Relaxed crystal structures

IrPS (P213), relaxed in r2SCAN:
{"group": "P2_13", "cell": {"a": 5.668}, "sites": [["Ir", "4a", 0.2438, 0.2438, 0.2438], ["P", "4a", 0.6384, 0.6384, 0.6384], ["S", "4a", 0.8601, 0.8601, 0.8601]]}

KLiS (P213), relaxed in r2SCAN:
{"group": "P2_13", "cell": {"a": 6.574}, "sites": [["K", "4a", 0.3523, 0.3523, 0.3523], ["Li", "4a", 0.645, 0.645, 0.645], ["S", "4a", 0.0734, 0.0734, 0.0734]]}

NaLiS (P213), relaxed in r2SCAN:
{"group": "P2_13", "cell": {"a": 6.261}, "sites": [["Na", "4a", 0.3019, 0.3019, 0.3019], ["Li", "4a", 0.6706, 0.6706, 0.6706], ["S", "4a", 0.037, 0.037, 0.037]]}

CsLiS (P213), relaxed in r2SCAN:
{"group": "P2_13", "cell": {"a": 6.868}, "sites": [["Cs", "4a", 0.3745, 0.3745, 0.3745], ["Li", "4a", 0.6415, 0.6415, 0.6415], ["S", "4a", 0.0904, 0.0904, 0.0904]]}

CsLiSe (P213), relaxed in r2SCAN:
{"group": "P2_13", "cell": {"a": 7.142}, "sites": [["Cs", "4a", 0.3752, 0.3752, 0.3752], ["Li", "4a", 0.6423, 0.6423, 0.6423], ["Se", "4a", 0.0891, 0.0891, 0.0891]]}

RbLiS (P213), relaxed in r2SCAN:
{"group": "P2_13", "cell": {"a": 6.696}, "sites": [["Rb", "4a", 0.3665, 0.3665, 0.3665], ["Li", "4a", 0.6429, 0.6429, 0.6429], ["S", "4a", 0.0834, 0.0834, 0.0834]]}
